Relaxed structures from a DFT study of SiMe3(OMe) adsorbed on bare Rh(111)

They can include metastable forms and reference structures, such as a clean host or a free molecule. Learned potentials proposed many of the starting structures, and made any amorphous part.

A slab (C4H12ORh64Si), relaxed in r2SCAN+rVV10 with the first 32 atoms held:
82
Lattice="10.7142 0 0 -5.3571 9.2788 0 0 0 27" pbc="T T F"
Rh 0 1.546 5
Rh 2.679 1.546 5
Rh 5.357 1.546 5
Rh 8.036 1.546 5
Rh -1.339 3.866 5
Rh 1.339 3.866 5
Rh 4.018 3.866 5
Rh 6.696 3.866 5
Rh -2.679 6.186 5
Rh 0 6.186 5
Rh 2.679 6.186 5
Rh 5.357 6.186 5
Rh -4.018 8.506 5
Rh -1.339 8.506 5
Rh 1.339 8.506 5
Rh 4.018 8.506 5
Rh 1.339 0.773 7.187
Rh 4.018 0.773 7.187
Rh 6.696 0.773 7.187
Rh 9.375 0.773 7.187
Rh 0 3.093 7.187
Rh 2.679 3.093 7.187
Rh 5.357 3.093 7.187
Rh 8.036 3.093 7.187
Rh -1.339 5.413 7.187
Rh 1.339 5.413 7.187
Rh 4.018 5.413 7.187
Rh 6.696 5.413 7.187
Rh -2.679 7.732 7.187
Rh 0 7.732 7.187
Rh 2.679 7.732 7.187
Rh 5.357 7.732 7.187
Rh 2.676 -0.001 9.334
Rh 5.353 0.001 9.331
Rh 8.031 0.001 9.332
Rh 10.711 0.003 9.33
Rh 1.333 2.324 9.331
Rh 4.013 2.322 9.334
Rh 6.692 2.323 9.334
Rh 9.371 2.325 9.333
Rh -2.681 4.643 9.335
Rh 2.671 4.643 9.333
Rh 5.353 4.642 9.334
Rh -4.018 6.961 9.335
Rh 1.327 6.96 9.349
Rh 4.01 6.961 9.334
Rh -0.006 4.655 9.359
Rh -1.338 6.959 9.361
Rh -0.008 1.547 11.488
Rh 2.669 1.553 11.487
Rh 5.35 1.556 11.488
Rh 8.028 1.55 11.493
Rh 1.337 3.85 11.481
Rh -1.35 3.855 11.482
Rh 4.013 3.866 11.489
Rh 6.683 3.864 11.486
Rh -2.699 6.186 11.499
Rh 2.687 6.19 11.482
Rh 5.345 6.19 11.484
Rh -4.034 8.516 11.485
Rh -1.349 8.528 11.493
Rh 1.337 8.529 11.477
Rh 4.013 8.513 11.487
Rh -0.001 6.186 11.593
H 2.192 5.696 13.685
H -3.108 6.309 13.672
O 0.201 6.181 13.904
H -1.617 8.895 13.888
H -2.436 4.797 14.333
C 1.561 6.319 14.338
H 1.891 7.361 14.269
C -2.587 5.859 14.538
C -1.158 8.581 14.838
H -0.189 9.08 14.909
Si -1.007 6.733 14.962
H -3.293 5.947 15.371
H 1.674 5.95 15.359
H -1.797 8.968 15.638
C -0.505 6.254 16.695
H -0.264 5.19 16.77
H 0.345 6.825 17.072
H -1.347 6.446 17.366

A slab (C4H12ORh64Si), relaxed in r2SCAN+rVV10 with the first 32 atoms held:
82
Lattice="10.7142 0 0 -5.3571 9.2788 0 0 0 27" pbc="T T F"
Rh 0 1.546 5
Rh 2.679 1.546 5
Rh 5.357 1.546 5
Rh 8.036 1.546 5
Rh -1.339 3.866 5
Rh 1.339 3.866 5
Rh 4.018 3.866 5
Rh 6.696 3.866 5
Rh -2.679 6.186 5
Rh 0 6.186 5
Rh 2.679 6.186 5
Rh 5.357 6.186 5
Rh -4.018 8.506 5
Rh -1.339 8.506 5
Rh 1.339 8.506 5
Rh 4.018 8.506 5
Rh 1.339 0.773 7.187
Rh 4.018 0.773 7.187
Rh 6.696 0.773 7.187
Rh 9.375 0.773 7.187
Rh 0 3.093 7.187
Rh 2.679 3.093 7.187
Rh 5.357 3.093 7.187
Rh 8.036 3.093 7.187
Rh -1.339 5.413 7.187
Rh 1.339 5.413 7.187
Rh 4.018 5.413 7.187
Rh 6.696 5.413 7.187
Rh -2.679 7.732 7.187
Rh 0 7.732 7.187
Rh 2.679 7.732 7.187
Rh 5.357 7.732 7.187
Rh 0.002 0 9.347
Rh 5.35 0.002 9.334
Rh 8.033 0.002 9.33
Rh 1.334 2.32 9.332
Rh 4.012 2.32 9.333
Rh 6.691 2.323 9.329
Rh 9.371 2.321 9.329
Rh -0.005 4.643 9.334
Rh 2.673 4.642 9.335
Rh 5.353 4.644 9.332
Rh 8.03 4.644 9.333
Rh -1.348 6.963 9.34
Rh 1.334 6.962 9.334
Rh 4.015 6.963 9.334
Rh -4.023 6.973 9.36
Rh -2.692 9.277 9.361
Rh -0.011 1.571 11.478
Rh 2.674 1.566 11.484
Rh 5.354 1.556 11.485
Rh 8.025 1.553 11.485
Rh -1.345 3.866 11.485
Rh 1.334 3.873 11.491
Rh 4.01 3.87 11.493
Rh 6.686 3.864 11.485
Rh -2.68 6.173 11.493
Rh 0.002 6.183 11.487
Rh 2.67 6.186 11.491
Rh 5.34 6.176 11.482
Rh -1.33 8.511 11.498
Rh 1.336 8.51 11.484
Rh 3.993 8.504 11.48
Rh -4.023 8.507 11.593
H -0.911 8.301 13.704
H -2.512 5.751 13.8
H 4.46 8.487 13.884
O -4.183 8.574 13.881
H -0.188 0.846 13.978
C 5.271 9.089 14.32
H 3.892 0.497 14.524
C -1.396 8.689 14.617
H 6.714 5.621 14.745
C -2.999 6.06 14.739
Si -3.047 7.905 14.946
H -0.703 8.459 15.433
H 5.191 9.056 15.407
H -2.419 5.604 15.548
C -3.558 8.312 16.696
H 1.693 0.107 16.865
H -4.483 7.821 17.001
H -2.768 7.954 17.362

A slab (C4H12ORh64Si), relaxed in r2SCAN+rVV10 with the first 32 atoms held:
82
Lattice="10.7142 0 0 -5.3571 9.2788 0 0 0 27" pbc="T T F"
Rh 0 1.546 5
Rh 2.679 1.546 5
Rh 5.357 1.546 5
Rh 8.036 1.546 5
Rh -1.339 3.866 5
Rh 1.339 3.866 5
Rh 4.018 3.866 5
Rh 6.696 3.866 5
Rh -2.679 6.186 5
Rh 0 6.186 5
Rh 2.679 6.186 5
Rh 5.357 6.186 5
Rh -4.018 8.506 5
Rh -1.339 8.506 5
Rh 1.339 8.506 5
Rh 4.018 8.506 5
Rh 1.339 0.773 7.187
Rh 4.018 0.773 7.187
Rh 6.696 0.773 7.187
Rh 9.375 0.773 7.187
Rh 0 3.093 7.187
Rh 2.679 3.093 7.187
Rh 5.357 3.093 7.187
Rh 8.036 3.093 7.187
Rh -1.339 5.413 7.187
Rh 1.339 5.413 7.187
Rh 4.018 5.413 7.187
Rh 6.696 5.413 7.187
Rh -2.679 7.732 7.187
Rh 0 7.732 7.187
Rh 2.679 7.732 7.187
Rh 5.357 7.732 7.187
Rh 2.673 0.003 9.334
Rh 5.354 0.002 9.333
Rh 8.033 0.001 9.343
Rh 10.707 0.001 9.342
Rh 1.334 2.321 9.332
Rh 4.013 2.322 9.334
Rh 6.692 2.322 9.334
Rh 9.37 2.321 9.335
Rh -0.005 4.643 9.336
Rh 2.674 4.643 9.335
Rh 5.351 4.644 9.336
Rh 8.03 4.643 9.335
Rh -1.344 6.962 9.335
Rh 1.337 6.962 9.338
Rh 6.69 6.963 9.334
Rh 4.012 6.964 9.354
Rh -0.003 1.561 11.485
Rh 2.671 1.551 11.491
Rh 5.348 1.552 11.49
Rh 8.023 1.562 11.487
Rh -1.348 3.871 11.492
Rh 1.327 3.866 11.486
Rh 4.01 3.864 11.487
Rh 6.69 3.867 11.488
Rh -2.682 6.189 11.489
Rh -0.014 6.189 11.489
Rh 2.661 6.182 11.504
Rh 5.361 6.181 11.495
Rh -4.013 8.512 11.483
Rh -1.348 8.511 11.49
Rh 1.316 8.513 11.486
Rh 4.011 8.52 11.529
H 3.6 8.171 13.537
H 2.426 6.134 13.78
H 5.525 5.764 13.876
H 5.008 9.148 14.112
H 3.238 4.684 14.43
C 4.096 8.631 14.426
C 2.582 5.522 14.7
H 6.737 6.779 14.66
H 8.749 0.087 14.822
C 5.838 6.184 14.848
H 1.602 5.133 14.985
H 6.114 5.335 15.479
Si 4.47 7.21 15.591
O 3.104 6.289 15.755
C 4.88 7.824 17.291
H 5.75 8.484 17.27
H 4.042 8.383 17.713
H 5.102 6.993 17.962

A slab (C4H12ORh64Si), relaxed in rev-vdW-DF2 with the first 32 atoms held:
82
Lattice="10.7806 0 0 -5.3903 9.3363 0 0 0 27.1674" pbc="T T F"
Rh 0 1.556 5.031
Rh 2.696 1.556 5.031
Rh 5.39 1.556 5.031
Rh 8.086 1.556 5.031
Rh -1.347 3.89 5.031
Rh 1.347 3.89 5.031
Rh 4.043 3.89 5.031
Rh 6.737 3.89 5.031
Rh -2.696 6.224 5.031
Rh 0 6.224 5.031
Rh 2.696 6.224 5.031
Rh 5.39 6.224 5.031
Rh -4.043 8.559 5.031
Rh -1.347 8.559 5.031
Rh 1.347 8.559 5.031
Rh 4.043 8.559 5.031
Rh 1.347 0.778 7.232
Rh 4.043 0.778 7.232
Rh 6.737 0.778 7.232
Rh 9.433 0.778 7.232
Rh 0 3.112 7.232
Rh 2.696 3.112 7.232
Rh 5.39 3.112 7.232
Rh 8.086 3.112 7.232
Rh -1.347 5.447 7.232
Rh 1.347 5.447 7.232
Rh 4.043 5.447 7.232
Rh 6.738 5.447 7.232
Rh -2.696 7.78 7.232
Rh 0 7.78 7.232
Rh 2.696 7.78 7.232
Rh 5.39 7.78 7.232
Rh 2.691 0.001 9.393
Rh 5.385 0.002 9.393
Rh 8.079 0.002 9.392
Rh 10.775 0.003 9.391
Rh 1.341 2.339 9.393
Rh 4.036 2.338 9.395
Rh 6.732 2.338 9.395
Rh 9.428 2.34 9.393
Rh -0.007 4.682 9.418
Rh 2.686 4.672 9.398
Rh 5.383 4.672 9.395
Rh 8.08 4.672 9.392
Rh -1.348 7 9.409
Rh 1.333 7 9.417
Rh 4.035 7.005 9.394
Rh 6.734 7.005 9.393
Rh -0.011 1.554 11.556
Rh 2.688 1.558 11.556
Rh 5.384 1.565 11.561
Rh 8.077 1.561 11.565
Rh -1.368 3.887 11.555
Rh 1.347 3.884 11.563
Rh 4.042 3.891 11.562
Rh 6.728 3.892 11.563
Rh -2.722 6.22 11.554
Rh 2.703 6.231 11.562
Rh 5.383 6.229 11.561
Rh -4.056 8.563 11.561
Rh -1.364 8.575 11.551
Rh 1.349 8.577 11.55
Rh 4.037 8.566 11.56
Rh -0.004 6.231 11.666
H 1.508 3.561 13.805
H -1.501 7.949 13.77
O -0.148 6.403 14.037
H 3.063 6.19 14.076
H -0.117 3.389 14.536
C -0.686 7.667 14.467
H 0.085 8.455 14.453
C 0.896 3.784 14.707
Si 0.886 5.595 15.139
C 2.589 6.358 15.063
H 2.566 7.445 15.236
H 1.357 3.211 15.529
H -1.126 7.578 15.472
H 3.251 5.907 15.821
H -0.895 5.485 16.893
C 0.16 5.796 16.859
H 0.233 6.822 17.246
H 0.718 5.145 17.551

A slab (C4H12ORh64Si), relaxed in vdW-DF2 with the first 32 atoms held:
82
Lattice="11.1738 0 0 -5.5869 9.6768 0 0 0 28.1583" pbc="T T F"
Rh 0 1.612 5.215
Rh 2.794 1.612 5.215
Rh 5.587 1.612 5.215
Rh 8.381 1.612 5.215
Rh -1.396 4.032 5.215
Rh 1.396 4.032 5.215
Rh 4.19 4.032 5.215
Rh 6.983 4.032 5.215
Rh -2.794 6.451 5.215
Rh 0 6.451 5.215
Rh 2.794 6.451 5.215
Rh 5.587 6.451 5.215
Rh -4.19 8.871 5.215
Rh -1.396 8.871 5.215
Rh 1.396 8.871 5.215
Rh 4.19 8.871 5.215
Rh 1.396 0.806 7.495
Rh 4.19 0.806 7.495
Rh 6.983 0.806 7.495
Rh 9.777 0.806 7.495
Rh 0 3.226 7.495
Rh 2.794 3.226 7.495
Rh 5.587 3.226 7.495
Rh 8.381 3.226 7.495
Rh -1.396 5.645 7.495
Rh 1.396 5.645 7.495
Rh 4.19 5.645 7.495
Rh 6.983 5.645 7.495
Rh -2.794 8.064 7.495
Rh 0 8.064 7.495
Rh 2.794 8.064 7.495
Rh 5.587 8.064 7.495
Rh 2.788 0.002 9.732
Rh 5.582 0.002 9.732
Rh 8.375 0.003 9.732
Rh 11.168 0.003 9.732
Rh 1.39 2.424 9.732
Rh 4.184 2.423 9.735
Rh 6.978 2.423 9.735
Rh 9.772 2.424 9.734
Rh 2.786 4.842 9.735
Rh 5.581 4.842 9.735
Rh 8.376 4.842 9.733
Rh -1.397 7.256 9.746
Rh 4.184 7.261 9.734
Rh 6.98 7.261 9.734
Rh -0.006 4.849 9.751
Rh 1.385 7.257 9.75
Rh -0.01 1.613 11.979
Rh 2.786 1.616 11.98
Rh 5.58 1.62 11.983
Rh 8.372 1.617 11.986
Rh -1.414 4.031 11.979
Rh 1.395 4.028 11.979
Rh 4.187 4.034 11.983
Rh 6.974 4.035 11.985
Rh -2.814 6.45 11.979
Rh 2.798 6.458 11.981
Rh 5.58 6.456 11.983
Rh -4.202 8.876 11.982
Rh -1.412 8.886 11.971
Rh 1.396 8.886 11.974
Rh 4.184 8.877 11.982
Rh -0.007 6.458 12.052
H 1.353 3.887 14.48
H -1.418 8.249 14.493
H 3.058 6.466 14.746
O -0.133 6.673 14.879
C -0.673 7.975 15.244
H 0.113 8.738 15.255
H -0.102 3.658 15.459
C 0.915 4.059 15.472
C 2.667 6.616 15.759
Si 0.94 5.879 15.938
H 2.673 7.693 15.956
H 1.504 3.473 16.186
H -1.162 7.931 16.22
H 3.37 6.147 16.455
C 0.331 6.091 17.717
H -0.704 5.758 17.83
H 0.393 7.127 18.06
H 0.949 5.488 18.389
